Relaxed structures from a DFT study of an ordered alloy with Mg on 1 of 8 Al sites in AlN (P63mc); wurtzite structure, neutral Al7MgN8 cell of symmetry P3m1, in tension along [0001]

They can include metastable forms, forms that only their symmetry keeps from distorting, and reference structures, such as a clean host or a free molecule. Many lattices were held, and may come from another functional.

The crystal with its guest (Al7MgN8, net moment 1 μB), relaxed in r2SCAN with its tensile strain held at 1% and its other strains free:
{"group": "P3m1", "cell": {"a": 6.251, "c": 5.088}, "sites": [["Al", "1b", "1/3", "2/3", 0.5021], ["Al", "3d", 0.0022, 0.5011, 0.9988], ["Al", "3d", 0.3367, 0.1683, 0.5016], ["Mg", "1a", 0, 0, 0.0001], ["N", "1a", 0, 0, 0.5917], ["N", "1b", "1/3", "2/3", 0.1236], ["N", "3d", 0.0017, 0.5009, 0.6251], ["N", "3d", 0.3576, 0.1788, 0.1302]]}

The crystal with its guest (Al7MgN8, net moment 1 μB), relaxed in r2SCAN with its tensile strain held at 2.5% and its other strains free:
{"group": "P3m1", "cell": {"a": 6.231, "c": 5.163}, "sites": [["Al", "1b", "1/3", "2/3", 0.5013], ["Al", "3d", 0.0022, 0.5011, 0.9975], ["Al", "3d", 0.336, 0.168, 0.5004], ["Mg", "1a", 0, 0, 0.9956], ["N", "1a", 0, 0, 0.5931], ["N", "1b", "1/3", "2/3", 0.1248], ["N", "3d", 0.0015, 0.5008, 0.6265], ["N", "3d", 0.3575, 0.1787, 0.132]]}

The crystal with its guest (Al7MgN8, net moment 1 μB), relaxed in r2SCAN with its tensile strain held at 5% and its other strains free:
{"group": "P3m1", "cell": {"a": 6.204, "c": 5.289}, "sites": [["Al", "1c", "2/3", "1/3", 0.5009], ["Al", "3d", 0.1655, 0.331, 0.4987], ["Al", "3d", 0.3355, 0.1678, 0.9963], ["Mg", "1b", "1/3", "2/3", 0.9887], ["N", "1b", "1/3", "2/3", 0.5942], ["N", "1c", "2/3", "1/3", 0.1264], ["N", "3d", 0.1549, 0.3098, 0.1344], ["N", "3d", 0.3345, 0.1673, 0.6286]]}

The crystal with its guest (Al7MgN8, net moment 1 μB), relaxed in r2SCAN with its tensile strain held at 7.5% and its other strains free:
{"group": "P3m1", "cell": {"a": 6.184, "c": 5.415}, "sites": [["Al", "1a", 0, 0, 0.5015], ["Al", "3d", 0.0022, 0.5011, 0.4972], ["Al", "3d", 0.1656, 0.3312, 0.996], ["Mg", "1c", "2/3", "1/3", 0.9838], ["N", "1a", 0, 0, 0.1269], ["N", "1c", "2/3", "1/3", 0.5941], ["N", "3d", 0.023, 0.5115, 0.136], ["N", "3d", 0.1663, 0.3325, 0.6301]]}

The crystal with its guest (Al7MgN8, net moment 1 μB), relaxed in r2SCAN with its tensile strain held at 10% and its other strains free:
{"group": "P3m1", "cell": {"a": 6.17, "c": 5.541}, "sites": [["Al", "1b", "1/3", "2/3", 0.5036], ["Al", "3d", 0.002, 0.501, 0.9965], ["Al", "3d", 0.3354, 0.1677, 0.4963], ["Mg", "1a", 0, 0, 0.9791], ["N", "1a", 0, 0, 0.5936], ["N", "1b", "1/3", "2/3", 0.1262], ["N", "3d", 0.0003, 0.5001, 0.6306], ["N", "3d", 0.3558, 0.1779, 0.137]]}

The crystal with its guest (Al7MgN8, net moment 1 μB), relaxed in r2SCAN with its tensile strain held at 12.5% and its other strains free:
{"group": "P3m1", "cell": {"a": 6.162, "c": 5.667}, "sites": [["Al", "1c", "2/3", "1/3", 0.507], ["Al", "3d", 0.1656, 0.3311, 0.496], ["Al", "3d", 0.3351, 0.1675, 0.998], ["Mg", "1b", "1/3", "2/3", 0.976], ["N", "1b", "1/3", "2/3", 0.5917], ["N", "1c", "2/3", "1/3", 0.1242], ["N", "3d", 0.1558, 0.3116, 0.1374], ["N", "3d", 0.3331, 0.1665, 0.6302]]}

The crystal with its guest (Al7MgN8, net moment 1 μB), relaxed in r2SCAN with its tensile strain held at 17.5% and its other strains free:
{"group": "P3m1", "cell": {"a": 6.172, "c": 5.919}, "sites": [["Al", "1a", 0, 0, 0.3439], ["Al", "3d", 0.0035, 0.5017, 0.5039], ["Al", "3d", 0.1727, 0.3455, 0.0066], ["Mg", "1c", "2/3", "1/3", 0.0255], ["N", "1a", 0, 0, 0.008], ["N", "1c", "2/3", "1/3", 0.4121], ["N", "3d", 0.0208, 0.5104, 0.8619], ["N", "3d", 0.1736, 0.3471, 0.3698]]}

The crystal with its guest (Al7MgN8, net moment 1 μB), relaxed in r2SCAN with its tensile strain held at 15.62% and its other strains free:
{"group": "P3m1", "cell": {"a": 6.16, "c": 5.824}, "sites": [["Al", "1a", 0, 0, 0.4773], ["Al", "3d", 0.0021, 0.5011, 0.5041], ["Al", "3d", 0.1661, 0.3322, 0.997], ["Mg", "1c", "2/3", "1/3", 0.0272], ["N", "1a", 0, 0, 0.8878], ["N", "1c", "2/3", "1/3", 0.4105], ["N", "3d", 0.0204, 0.5102, 0.8631], ["N", "3d", 0.1677, 0.3355, 0.3736]]}

The crystal with its guest (Al7MgN8, net moment 1 μB), relaxed in r2SCAN with its tensile strain held at 15% and its other strains free:
{"group": "P3m1", "cell": {"a": 6.158, "c": 5.793}, "sites": [["Al", "1b", "1/3", "2/3", 0.5214], ["Al", "3d", 0.0011, 0.5006, 0.0012], ["Al", "3d", 0.3355, 0.1678, 0.4955], ["Mg", "1a", 0, 0, 0.9736], ["N", "1a", 0, 0, 0.5901], ["N", "1b", "1/3", "2/3", 0.1133], ["N", "3d", 0.3542, 0.1771, 0.1373], ["N", "3d", 0.5009, 0.0019, 0.6279]]}

The crystal with its guest (Al7MgN8, net moment 1 μB), relaxed in r2SCAN with its tensile strain held at 15.93% and its other strains free:
{"group": "P3m1", "cell": {"a": 6.161, "c": 5.84}, "sites": [["Al", "1a", 0, 0, 0.4745], ["Al", "3d", 0.0021, 0.501, 0.5042], ["Al", "3d", 0.1662, 0.3324, 0.9961], ["Mg", "1c", "2/3", "1/3", 0.0276], ["N", "1a", 0, 0, 0.8899], ["N", "1c", "2/3", "1/3", 0.4105], ["N", "3d", 0.0202, 0.5101, 0.8631], ["N", "3d", 0.1679, 0.3358, 0.3744]]}

The crystal with its guest (Al7MgN8, net moment 1 μB), relaxed in r2SCAN with its tensile strain held at 15.31% and its other strains free:
{"group": "P3m1", "cell": {"a": 6.161, "c": 5.808}, "sites": [["Al", "1b", "1/3", "2/3", 0.5306], ["Al", "3d", 0.0007, 0.5004, 0.0011], ["Al", "3d", 0.3355, 0.1678, 0.4947], ["Mg", "1a", 0, 0, 0.9733], ["N", "1a", 0, 0, 0.5892], ["N", "1b", "1/3", "2/3", 0.1061], ["N", "3d", 0.3542, 0.1771, 0.1375], ["N", "3d", 0.5016, 0.0032, 0.6283]]}

The crystal with its guest (Al7MgN8, net moment 1 μB), relaxed in r2SCAN with its tensile strain held at 14.24% and its other strains free:
{"group": "P3m1", "cell": {"a": 6.158, "c": 5.755}, "sites": [["Al", "1c", "2/3", "1/3", 0.5161], ["Al", "3d", 0.1655, 0.3309, 0.496], ["Al", "3d", 0.3346, 0.1673, 0.9998], ["Mg", "1b", "1/3", "2/3", 0.9741], ["N", "1b", "1/3", "2/3", 0.5906], ["N", "1c", "2/3", "1/3", 0.1162], ["N", "3d", 0.1561, 0.3121, 0.1378], ["N", "3d", 0.3323, 0.1661, 0.6288]]}

The crystal with its guest (Al7MgN8, net moment 1 μB), relaxed in r2SCAN with its tensile strain held at 14.74% and its other strains free:
{"group": "P3m1", "cell": {"a": 6.159, "c": 5.78}, "sites": [["Al", "1c", "2/3", "1/3", 0.4802], ["Al", "3d", 0.1656, 0.3311, 0.5045], ["Al", "3d", 0.3346, 0.1673, 0.9992], ["Mg", "1b", "1/3", "2/3", 0.0262], ["N", "1b", "1/3", "2/3", 0.4098], ["N", "1c", "2/3", "1/3", 0.8853], ["N", "3d", 0.1562, 0.3124, 0.8627], ["N", "3d", 0.3315, 0.1658, 0.3717]]}

The crystal with its guest (Al7MgN8, net moment 1 μB), relaxed in PBEsol with its tensile strain held at 1% and its other strains free:
{"group": "P3m1", "cell": {"a": 6.273, "c": 5.087}, "sites": [["Al", "1c", "2/3", "1/3", 0.5022], ["Al", "3d", 0.1646, 0.3293, 0.5014], ["Al", "3d", 0.3352, 0.1676, 0.9995], ["Mg", "1b", "1/3", "2/3", 0.0016], ["N", "1b", "1/3", "2/3", 0.5907], ["N", "1c", "2/3", "1/3", 0.1235], ["N", "3d", 0.1548, 0.3096, 0.1297], ["N", "3d", 0.3352, 0.1676, 0.6248]]}

The crystal with its guest (Al7MgN8, net moment 1 μB), relaxed in PBEsol with its tensile strain held at 2.5% and its other strains free:
{"group": "P3m1", "cell": {"a": 6.251, "c": 5.162}, "sites": [["Al", "1c", "2/3", "1/3", 0.5013], ["Al", "3d", 0.1649, 0.3299, 0.5001], ["Al", "3d", 0.3353, 0.1677, 0.9979], ["Mg", "1b", "1/3", "2/3", 0.997], ["N", "1b", "1/3", "2/3", 0.5924], ["N", "1c", "2/3", "1/3", 0.125], ["N", "3d", 0.1547, 0.3095, 0.1317], ["N", "3d", 0.335, 0.1675, 0.6263]]}

The crystal with its guest (Al7MgN8, net moment 1 μB), relaxed in PBEsol with its tensile strain held at 5% and its other strains free:
{"group": "P3m1", "cell": {"a": 6.219, "c": 5.288}, "sites": [["Al", "1c", "2/3", "1/3", 0.5006], ["Al", "3d", 0.1652, 0.3304, 0.4983], ["Al", "3d", 0.3354, 0.1677, 0.9962], ["Mg", "1b", "1/3", "2/3", 0.9897], ["N", "1b", "1/3", "2/3", 0.5939], ["N", "1c", "2/3", "1/3", 0.1269], ["N", "3d", 0.1549, 0.3098, 0.1345], ["N", "3d", 0.3347, 0.1674, 0.6287]]}

The crystal with its guest (Al7MgN8, net moment 1 μB), relaxed in PBEsol with its tensile strain held at 7.5% and its other strains free:
{"group": "P3m1", "cell": {"a": 6.197, "c": 5.414}, "sites": [["Al", "1c", "2/3", "1/3", 0.4993], ["Al", "3d", 0.1654, 0.3309, 0.5033], ["Al", "3d", 0.3351, 0.1675, 0.0044], ["Mg", "1b", "1/3", "2/3", 0.0153], ["N", "1b", "1/3", "2/3", 0.4054], ["N", "1c", "2/3", "1/3", 0.8723], ["N", "3d", 0.1553, 0.3106, 0.8638], ["N", "3d", 0.3342, 0.1671, 0.3697]]}

The crystal with its guest (Al7MgN8, net moment 1 μB), relaxed in PBEsol with its tensile strain held at 10% and its other strains free:
{"group": "P3m1", "cell": {"a": 6.18, "c": 5.54}, "sites": [["Al", "1a", 0, 0, 0.5025], ["Al", "3d", 0.0026, 0.5013, 0.4956], ["Al", "3d", 0.1658, 0.3317, 0.9957], ["Mg", "1c", "2/3", "1/3", 0.9798], ["N", "1a", 0, 0, 0.1277], ["N", "1c", "2/3", "1/3", 0.5937], ["N", "3d", 0.0223, 0.5111, 0.1376], ["N", "3d", 0.1664, 0.3329, 0.6312]]}

The crystal with its guest (Al7MgN8, net moment 1 μB), relaxed in PBEsol with its tensile strain held at 12.5% and its other strains free:
{"group": "P3m1", "cell": {"a": 6.169, "c": 5.666}, "sites": [["Al", "1b", "1/3", "2/3", 0.5052], ["Al", "3d", 0.0015, 0.5007, 0.9968], ["Al", "3d", 0.336, 0.168, 0.495], ["Mg", "1a", 0, 0, 0.9765], ["N", "1a", 0, 0, 0.5923], ["N", "1b", "1/3", "2/3", 0.1264], ["N", "3d", 0.3549, 0.1775, 0.1383], ["N", "3d", 0.5, 0.0001, 0.6312]]}

The crystal with its guest (Al7MgN8, net moment 1 μB), relaxed in PBEsol with its tensile strain held at 17.5% and its other strains free:
{"group": "P3m1", "cell": {"a": 6.183, "c": 5.918}, "sites": [["Al", "1b", "1/3", "2/3", 0.656], ["Al", "3d", 0.3368, 0.1684, 0.4951], ["Al", "3d", 0.5068, 0.0136, 0.9921], ["Mg", "1a", 0, 0, 0.9736], ["N", "1a", 0, 0, 0.5882], ["N", "1b", "1/3", "2/3", 0.9927], ["N", "3d", 0.3534, 0.1767, 0.1386], ["N", "3d", 0.5073, 0.0147, 0.632]]}

The crystal with its guest (Al7MgN8, net moment 1 μB), relaxed in PBEsol with its tensile strain held at 16.25% and its other strains free:
{"group": "P3m1", "cell": {"a": 6.164, "c": 5.855}, "sites": [["Al", "1b", "1/3", "2/3", 0.5175], ["Al", "3d", 0.001, 0.5005, 0.0016], ["Al", "3d", 0.3359, 0.168, 0.4951], ["Mg", "1a", 0, 0, 0.9723], ["N", "1a", 0, 0, 0.5897], ["N", "1b", "1/3", "2/3", 0.1176], ["N", "3d", 0.3536, 0.1768, 0.1377], ["N", "3d", 0.5009, 0.0017, 0.6279]]}

The crystal with its guest (Al7MgN8, net moment 1 μB), relaxed in PBEsol with its tensile strain held at 16.88% and its other strains free:
{"group": "P3m1", "cell": {"a": 6.165, "c": 5.887}, "sites": [["Al", "1c", "2/3", "1/3", 0.4776], ["Al", "3d", 0.1654, 0.3308, 0.505], ["Al", "3d", 0.3341, 0.167, 0.9971], ["Mg", "1b", "1/3", "2/3", 0.0286], ["N", "1b", "1/3", "2/3", 0.4108], ["N", "1c", "2/3", "1/3", 0.8861], ["N", "3d", 0.1567, 0.3134, 0.8624], ["N", "3d", 0.3309, 0.1655, 0.3731]]}

The crystal with its guest (Al7MgN8, net moment 1 μB), relaxed in PBEsol with its tensile strain held at 16.57% and its other strains free:
{"group": "P3m1", "cell": {"a": 6.166, "c": 5.871}, "sites": [["Al", "1b", "1/3", "2/3", 0.538], ["Al", "3d", 0.3357, 0.1678, 0.4928], ["Al", "3d", 0.5001, 0.0002, 0.0008], ["Mg", "1a", 0, 0, 0.9721], ["N", "1a", 0, 0, 0.5888], ["N", "1b", "1/3", "2/3", 0.1011], ["N", "3d", 0.3538, 0.1769, 0.1388], ["N", "3d", 0.5023, 0.0046, 0.6289]]}

The crystal with its guest (Al7MgN8, net moment 1 μB), relaxed in PBEsol with its tensile strain held at 15.62% and its other strains free:
{"group": "P3m1", "cell": {"a": 6.164, "c": 5.823}, "sites": [["Al", "1b", "1/3", "2/3", 0.5197], ["Al", "3d", 0.0009, 0.5004, 0.0003], ["Al", "3d", 0.3358, 0.1679, 0.4942], ["Mg", "1a", 0, 0, 0.9726], ["N", "1a", 0, 0, 0.5897], ["N", "1b", "1/3", "2/3", 0.1161], ["N", "3d", 0.3539, 0.1769, 0.1384], ["N", "3d", 0.5011, 0.0021, 0.629]]}

The crystal with its guest (Al7MgN8, net moment 1 μB), relaxed in PBEsol with its tensile strain held at 15% and its other strains free:
{"group": "P3m1", "cell": {"a": 6.164, "c": 5.792}, "sites": [["Al", "1c", "2/3", "1/3", 0.5157], ["Al", "3d", 0.1654, 0.3308, 0.4945], ["Al", "3d", 0.3344, 0.1672, 0.9995], ["Mg", "1b", "1/3", "2/3", 0.9733], ["N", "1b", "1/3", "2/3", 0.5905], ["N", "1c", "2/3", "1/3", 0.119], ["N", "3d", 0.1563, 0.3126, 0.1383], ["N", "3d", 0.3318, 0.1659, 0.6295]]}

The crystal with its guest (Al7MgN8, net moment 1 μB), relaxed in RPBE with its tensile strain held at 1% and its other strains free:
{"group": "P3m1", "cell": {"a": 6.339, "c": 5.156}, "sites": [["Al", "1b", "1/3", "2/3", 0.5025], ["Al", "3d", 0.0017, 0.5008, 0.9994], ["Al", "3d", 0.3372, 0.1686, 0.5009], ["Mg", "1a", 0, 0, 0.0002], ["N", "1a", 0, 0, 0.5899], ["N", "1b", "1/3", "2/3", 0.1239], ["N", "3d", 0.0017, 0.5009, 0.6253], ["N", "3d", 0.3576, 0.1788, 0.1302]]}

The crystal with its guest (Al7MgN8, net moment 1 μB), relaxed in RPBE with its tensile strain held at 2.5% and its other strains free:
{"group": "P3m1", "cell": {"a": 6.319, "c": 5.233}, "sites": [["Al", "1b", "1/3", "2/3", 0.4981], ["Al", "3d", 0.0017, 0.5009, 0.0019], ["Al", "3d", 0.3366, 0.1683, 0.5002], ["Mg", "1a", 0, 0, 0.0043], ["N", "1a", 0, 0, 0.4085], ["N", "1b", "1/3", "2/3", 0.8749], ["N", "3d", 0.0015, 0.5008, 0.3733], ["N", "3d", 0.3576, 0.1788, 0.868]]}

The crystal with its guest (Al7MgN8, net moment 1 μB), relaxed in RPBE with its tensile strain held at 5% and its other strains free:
{"group": "P3m1", "cell": {"a": 6.291, "c": 5.36}, "sites": [["Al", "1b", "1/3", "2/3", 0.5017], ["Al", "3d", 0.0018, 0.5009, 0.9968], ["Al", "3d", 0.336, 0.168, 0.4982], ["Mg", "1a", 0, 0, 0.9887], ["N", "1a", 0, 0, 0.5927], ["N", "1b", "1/3", "2/3", 0.1266], ["N", "3d", 0.0012, 0.5006, 0.6287], ["N", "3d", 0.3572, 0.1786, 0.1344]]}

The crystal with its guest (Al7MgN8, net moment 1 μB), relaxed in RPBE with its tensile strain held at 7.5% and its other strains free:
{"group": "P3m1", "cell": {"a": 6.272, "c": 5.488}, "sites": [["Al", "1b", "1/3", "2/3", 0.5026], ["Al", "3d", 0.0016, 0.5008, 0.9967], ["Al", "3d", 0.3359, 0.1679, 0.4969], ["Mg", "1a", 0, 0, 0.9837], ["N", "1a", 0, 0, 0.5926], ["N", "1b", "1/3", "2/3", 0.127], ["N", "3d", 0.0008, 0.5004, 0.63], ["N", "3d", 0.3563, 0.1782, 0.1358]]}

The crystal with its guest (Al7MgN8, net moment 1 μB), relaxed in RPBE with its tensile strain held at 10% and its other strains free:
{"group": "P3m1", "cell": {"a": 6.258, "c": 5.616}, "sites": [["Al", "1a", 0, 0, 0.5045], ["Al", "3d", 0.0026, 0.5013, 0.496], ["Al", "3d", 0.1659, 0.3318, 0.9973], ["Mg", "1c", "2/3", "1/3", 0.9802], ["N", "1a", 0, 0, 0.1263], ["N", "1c", "2/3", "1/3", 0.5918], ["N", "3d", 0.0226, 0.5113, 0.1367], ["N", "3d", 0.1665, 0.333, 0.6304]]}

The crystal with its guest (Al7MgN8, net moment 1 μB), relaxed in RPBE with its tensile strain held at 12.5% and its other strains free:
{"group": "P3m1", "cell": {"a": 6.25, "c": 5.743}, "sites": [["Al", "1b", "1/3", "2/3", 0.5093], ["Al", "3d", 0.0014, 0.5007, 0.9992], ["Al", "3d", 0.3357, 0.1679, 0.4961], ["Mg", "1a", 0, 0, 0.9761], ["N", "1a", 0, 0, 0.5904], ["N", "1b", "1/3", "2/3", 0.1236], ["N", "3d", 0.3552, 0.1776, 0.137], ["N", "3d", 0.5002, 0.0003, 0.6293]]}

The crystal with its guest (Al7MgN8, net moment 1 μB), relaxed in RPBE with its tensile strain held at 15% and its other strains free:
{"group": "P3m1", "cell": {"a": 6.248, "c": 5.871}, "sites": [["Al", "1b", "1/3", "2/3", 0.5299], ["Al", "3d", 0.0006, 0.5003, 0.0037], ["Al", "3d", 0.3355, 0.1678, 0.4948], ["Mg", "1a", 0, 0, 0.972], ["N", "1a", 0, 0, 0.5885], ["N", "1b", "1/3", "2/3", 0.1079], ["N", "3d", 0.354, 0.177, 0.1373], ["N", "3d", 0.5015, 0.0029, 0.6261]]}

The crystal with its guest (Al7MgN8, net moment 1 μB), relaxed in RPBE with its tensile strain held at 13.75% and its other strains free:
{"group": "P3m1", "cell": {"a": 6.247, "c": 5.807}, "sites": [["Al", "1a", 0, 0, 0.5203], ["Al", "3d", 0.0023, 0.5012, 0.4952], ["Al", "3d", 0.1662, 0.3323, 0.0009], ["Mg", "1c", "2/3", "1/3", 0.9742], ["N", "1a", 0, 0, 0.1151], ["N", "1c", "2/3", "1/3", 0.5896], ["N", "3d", 0.0214, 0.5107, 0.1372], ["N", "3d", 0.1675, 0.3351, 0.6283]]}

The crystal with its guest (Al7MgN8, net moment 1 μB), relaxed in RPBE with its tensile strain held at 14.37% and its other strains free:
{"group": "P3m1", "cell": {"a": 6.247, "c": 5.839}, "sites": [["Al", "1b", "1/3", "2/3", 0.5252], ["Al", "3d", 0.0008, 0.5004, 0.0015], ["Al", "3d", 0.3356, 0.1678, 0.495], ["Mg", "1a", 0, 0, 0.9736], ["N", "1a", 0, 0, 0.589], ["N", "1b", "1/3", "2/3", 0.1114], ["N", "3d", 0.3546, 0.1773, 0.1371], ["N", "3d", 0.5012, 0.0023, 0.6279]]}

The crystal with its guest (Al7MgN8, net moment 1 μB), relaxed in RPBE with its tensile strain held at 14.68% and its other strains free:
{"group": "P3m1", "cell": {"a": 6.249, "c": 5.855}, "sites": [["Al", "1c", "2/3", "1/3", 0.5359], ["Al", "3d", 0.1656, 0.3312, 0.4943], ["Al", "3d", 0.3337, 0.1668, 0.0016], ["Mg", "1b", "1/3", "2/3", 0.9734], ["N", "1b", "1/3", "2/3", 0.5885], ["N", "1c", "2/3", "1/3", 0.103], ["N", "3d", 0.1561, 0.3121, 0.1373], ["N", "3d", 0.3297, 0.1648, 0.6279]]}
